Relaxed surfaces of Lu2PbS4 (Fd-3m)

Miller indices refer to the conventional cell with roughly a = 11.5 Å. A slab's termination, or an adsorbate's site, needn't be the most stable one. Unless it was free, the lattice is the bulk crystal's, which may come from another functional.

A (111) slab (16 Lu, 8 Pb and 32 S atoms), relaxed in r2SCAN+rVV10:
56
Lattice="8.0618 0 0 0 13.9635 0 0 0 28.4049" pbc="T T F"
Pb 6.046 3.745 8.211
Pb 2.015 10.248 8.237
Lu 2.015 1.242 8.318
S 2.015 12.969 9.311
S 0.09 2.321 9.404
S 3.941 2.321 9.404
S 6.046 12.836 9.435
S 2.015 5.782 9.511
S 4.033 9.267 9.532
S 8.06 9.267 9.532
S 6.046 5.782 9.668
Lu 6.046 10.478 10.756
Lu 0.065 6.995 10.87
Lu 3.966 6.995 10.87
Lu 4.156 13.858 10.933
Lu 7.936 13.858 10.933
Lu 2.015 3.683 11.037
S 2.015 1.154 12.062
S 6.046 8.165 12.169
S 6.046 0.926 12.444
S 4.278 11.756 12.437
S 7.815 11.756 12.437
S 2.015 7.844 12.538
S 0.228 4.805 12.56
S 3.803 4.805 12.56
Pb 2.015 10.451 13.438
Pb 6.046 3.513 13.52
Lu 2.015 5.855 14.248
Lu 6.046 12.763 14.157
Pb 2.015 1.142 14.885
Pb 6.046 8.167 14.967
S 4.259 13.813 15.845
S 7.834 13.813 15.845
S 6.046 10.774 15.867
S 2.015 3.728 15.961
S 0.247 6.862 15.967
S 3.784 6.862 15.967
S 2.015 10.453 16.236
S 6.046 3.5 16.343
Lu 6.046 0.972 17.368
Lu 0.126 4.76 17.472
Lu 3.905 4.76 17.472
Lu 4.096 11.623 17.535
Lu 7.997 11.623 17.535
Lu 2.015 8.14 17.649
S 2.015 12.836 18.736
S 0.002 9.351 18.873
S 4.029 9.351 18.873
S 6.046 12.836 18.894
S 4.121 2.333 19.001
S 7.972 2.333 19.001
S 2.015 5.782 18.97
S 6.046 5.649 19.094
Lu 6.046 3.413 20.087
Pb 2.015 0.91 20.194
Pb 6.046 8.37 20.168

A (111) slab with H added as an adsorbate (1 H, 16 Lu, 8 Pb and 32 S atoms, net moment 0.9 μB), relaxed in r2SCAN+rVV10 with the first 39 atoms held:
57
Lattice="8.0618 0 0 0 13.9635 0 0 0 28.4049" pbc="T T F"
Pb 6.046 3.745 6.961
Pb 2.015 10.248 6.987
Lu 2.015 1.242 7.068
S 2.015 12.969 8.061
S 0.09 2.321 8.154
S 3.941 2.321 8.154
S 6.046 12.836 8.185
S 2.015 5.782 8.261
S 4.033 9.267 8.282
S 8.06 9.267 8.282
S 6.046 5.782 8.418
Lu 6.046 10.478 9.506
Lu 0.065 6.995 9.62
Lu 3.966 6.995 9.62
Lu 4.156 13.858 9.683
Lu 7.936 13.858 9.683
Lu 2.015 3.683 9.787
S 2.015 1.154 10.812
S 6.046 8.165 10.919
S 6.046 0.926 11.194
S 4.278 11.756 11.187
S 7.815 11.756 11.187
S 0.228 4.805 11.31
S 3.803 4.805 11.31
S 2.015 7.844 11.288
Pb 2.015 10.451 12.188
Pb 6.046 3.513 12.27
Lu 6.046 12.763 12.907
Lu 2.015 5.855 12.998
Pb 2.015 1.142 13.635
Pb 6.046 8.167 13.717
S 6.046 10.774 14.617
S 4.259 13.813 14.595
S 7.834 13.813 14.595
S 2.015 3.728 14.711
S 0.247 6.862 14.717
S 3.784 6.862 14.717
S 2.015 10.453 14.986
S 6.046 3.5 15.093
Lu 6.043 1.022 16.193
Lu 0.09 4.715 16.296
Lu 3.942 4.715 16.297
Lu 4.059 11.638 16.333
Lu 8.037 11.639 16.334
Lu 2.015 8.15 16.435
S 2.017 12.865 17.49
S 4.046 9.335 17.594
S 8.05 9.336 17.595
S 6.047 12.816 17.618
S 4.131 2.348 17.747
S 7.96 2.347 17.739
S 2.016 5.796 17.696
S 6.047 5.659 17.817
Pb 6.048 8.298 18.93
Pb 2.01 1.009 18.964
Lu 6.05 3.422 19.073
H 6.068 3.323 21.006

A (111) slab with H added as an adsorbate (1 H, 16 Lu, 8 Pb and 32 S atoms, net moment 1 μB), relaxed in r2SCAN+rVV10 with the first 39 atoms held:
57
Lattice="8.0618 0 0 0 13.9635 0 0 0 28.4049" pbc="T T F"
Pb 6.046 3.745 6.961
Pb 2.015 10.248 6.987
Lu 2.015 1.242 7.068
S 2.015 12.969 8.061
S 0.09 2.321 8.154
S 3.941 2.321 8.154
S 6.046 12.836 8.185
S 2.015 5.782 8.261
S 4.033 9.267 8.282
S 8.06 9.267 8.282
S 6.046 5.782 8.418
Lu 6.046 10.478 9.506
Lu 0.065 6.995 9.62
Lu 3.966 6.995 9.62
Lu 4.156 13.858 9.683
Lu 7.936 13.858 9.683
Lu 2.015 3.683 9.787
S 2.015 1.154 10.812
S 6.046 8.165 10.919
S 6.046 0.926 11.194
S 4.278 11.756 11.187
S 7.815 11.756 11.187
S 0.228 4.805 11.31
S 3.803 4.805 11.31
S 2.015 7.844 11.288
Pb 2.015 10.451 12.188
Pb 6.046 3.513 12.27
Lu 6.046 12.763 12.907
Lu 2.015 5.855 12.998
Pb 2.015 1.142 13.635
Pb 6.046 8.167 13.717
S 6.046 10.774 14.617
S 4.259 13.813 14.595
S 7.834 13.813 14.595
S 2.015 3.728 14.711
S 0.247 6.862 14.717
S 3.784 6.862 14.717
S 2.015 10.453 14.986
S 6.046 3.5 15.093
Lu 6.064 1.018 16.164
Lu 0.115 4.709 16.249
Lu 4.068 11.752 16.214
Lu 3.916 4.725 16.252
Lu 1.942 8.069 16.294
Lu 8.01 11.66 16.291
S 4.123 9.293 17.627
S 2.026 12.783 17.559
S 6.029 12.817 17.632
S 2.012 5.813 17.708
S 0.06 9.332 17.652
S 4.131 2.347 17.758
S 7.979 2.335 17.756
S 6.076 5.682 17.832
H 3.435 9.702 18.711
Pb 2.03 0.966 18.982
Lu 6.058 3.421 18.976
Pb 6.29 8.19 19.03

A (111) slab with H added as an adsorbate (1 H, 16 Lu, 8 Pb and 32 S atoms, net moment 1 μB), relaxed in HSE06+D4 with the first 39 atoms held:
57
Lattice="8.0618 0 0 0 13.9635 0 0 0 28.4049" pbc="T T F"
Pb 6.046 3.745 6.961
Pb 2.015 10.248 6.987
Lu 2.015 1.242 7.068
S 2.015 12.969 8.061
S 0.09 2.321 8.154
S 3.941 2.321 8.154
S 6.046 12.836 8.185
S 2.015 5.782 8.261
S 4.033 9.267 8.282
S 8.06 9.267 8.282
S 6.046 5.782 8.418
Lu 6.046 10.478 9.506
Lu 0.065 6.995 9.62
Lu 3.966 6.995 9.62
Lu 4.156 13.858 9.683
Lu 7.936 13.858 9.683
Lu 2.015 3.683 9.787
S 2.015 1.154 10.812
S 6.046 8.165 10.919
S 6.046 0.926 11.194
S 4.278 11.756 11.187
S 7.815 11.756 11.187
S 0.228 4.805 11.31
S 3.803 4.805 11.31
S 2.015 7.844 11.288
Pb 2.015 10.451 12.188
Pb 6.046 3.513 12.27
Lu 6.046 12.763 12.907
Lu 2.015 5.855 12.998
Pb 2.015 1.142 13.635
Pb 6.046 8.167 13.717
S 6.046 10.774 14.617
S 4.259 13.813 14.595
S 7.834 13.813 14.595
S 2.015 3.728 14.711
S 0.247 6.862 14.717
S 3.784 6.862 14.717
S 2.015 10.453 14.986
S 6.046 3.5 15.093
Lu 6.046 1.021 16.193
Lu 0.084 4.697 16.306
Lu 3.947 4.698 16.306
Lu 4.05 11.647 16.341
Lu 8.042 11.647 16.341
Lu 2.015 8.178 16.451
S 2.015 12.878 17.498
S 4.066 9.332 17.581
S 8.027 9.332 17.582
S 6.046 12.819 17.624
S 2.015 5.808 17.684
S 4.138 2.352 17.758
S 7.956 2.351 17.757
S 6.046 5.645 17.83
Pb 6.046 8.287 18.926
Pb 2.016 1.012 18.958
Lu 6.048 3.42 19.118
H 6.05 3.332 21.06

A (111) slab (16 Lu, 8 Pb and 32 S atoms), relaxed in HSE06+D4 with the first 39 atoms held:
56
Lattice="8.0618 0 0 0 13.9635 0 0 0 28.4049" pbc="T T F"
Pb 6.046 3.745 6.961
Pb 2.015 10.248 6.987
Lu 2.015 1.242 7.068
S 2.015 12.969 8.061
S 0.09 2.321 8.154
S 3.941 2.321 8.154
S 6.046 12.836 8.185
S 2.015 5.782 8.261
S 4.033 9.267 8.282
S 8.06 9.267 8.282
S 6.046 5.782 8.418
Lu 6.046 10.478 9.506
Lu 0.065 6.995 9.62
Lu 3.966 6.995 9.62
Lu 4.156 13.858 9.683
Lu 7.936 13.858 9.683
Lu 2.015 3.683 9.787
S 2.015 1.154 10.812
S 6.046 8.165 10.919
S 6.046 0.926 11.194
S 4.278 11.756 11.187
S 7.815 11.756 11.187
S 0.228 4.805 11.31
S 3.803 4.805 11.31
S 2.015 7.844 11.288
Pb 2.015 10.451 12.188
Pb 6.046 3.513 12.27
Lu 6.046 12.763 12.907
Lu 2.015 5.855 12.998
Pb 2.015 1.142 13.635
Pb 6.046 8.167 13.717
S 6.046 10.774 14.617
S 4.259 13.813 14.595
S 7.834 13.813 14.595
S 2.015 3.728 14.711
S 0.247 6.862 14.717
S 3.784 6.862 14.717
S 2.015 10.453 14.986
S 6.046 3.5 15.093
Lu 6.046 0.975 16.117
Lu 0.124 4.758 16.221
Lu 3.907 4.758 16.221
Lu 4.097 11.624 16.283
Lu 7.996 11.624 16.283
Lu 2.015 8.137 16.399
S 2.015 12.848 17.473
S 4.033 9.349 17.618
S 8.06 9.349 17.618
S 6.046 12.84 17.644
S 2.015 5.776 17.722
S 4.121 2.334 17.752
S 7.971 2.334 17.752
S 6.046 5.641 17.845
Lu 6.046 3.41 18.849
Pb 2.015 0.91 18.923
Pb 6.046 8.377 18.897

A (111) slab with H added as an adsorbate (1 H, 16 Lu, 8 Pb and 32 S atoms, net moment 1 μB), relaxed in HSE06+D4 with the first 39 atoms held:
57
Lattice="8.0618 0 0 0 13.9635 0 0 0 28.4049" pbc="T T F"
Pb 6.046 3.745 6.961
Pb 2.015 10.248 6.987
Lu 2.015 1.242 7.068
S 2.015 12.969 8.061
S 0.09 2.321 8.154
S 3.941 2.321 8.154
S 6.046 12.836 8.185
S 2.015 5.782 8.261
S 4.033 9.267 8.282
S 8.06 9.267 8.282
S 6.046 5.782 8.418
Lu 6.046 10.478 9.506
Lu 0.065 6.995 9.62
Lu 3.966 6.995 9.62
Lu 4.156 13.858 9.683
Lu 7.936 13.858 9.683
Lu 2.015 3.683 9.787
S 2.015 1.154 10.812
S 6.046 8.165 10.919
S 6.046 0.926 11.194
S 4.278 11.756 11.187
S 7.815 11.756 11.187
S 0.228 4.805 11.31
S 3.803 4.805 11.31
S 2.015 7.844 11.288
Pb 2.015 10.451 12.188
Pb 6.046 3.513 12.27
Lu 6.046 12.763 12.907
Lu 2.015 5.855 12.998
Pb 2.015 1.142 13.635
Pb 6.046 8.167 13.717
S 6.046 10.774 14.617
S 4.259 13.813 14.595
S 7.834 13.813 14.595
S 2.015 3.728 14.711
S 0.247 6.862 14.717
S 3.784 6.862 14.717
S 2.015 10.453 14.986
S 6.046 3.5 15.093
Lu 6.064 1.024 16.173
Lu 4.067 11.751 16.217
Lu 0.112 4.705 16.255
Lu 3.921 4.722 16.258
Lu 1.944 8.068 16.297
Lu 8.009 11.66 16.294
S 2.025 12.79 17.549
S 0.055 9.329 17.647
S 4.122 9.292 17.625
S 6.028 12.818 17.632
S 2.013 5.812 17.708
S 4.132 2.349 17.758
S 7.977 2.337 17.758
S 6.077 5.684 17.833
H 3.443 9.7 18.713
Pb 2.03 0.969 18.961
Lu 6.057 3.423 19.009
Pb 6.288 8.187 19.013
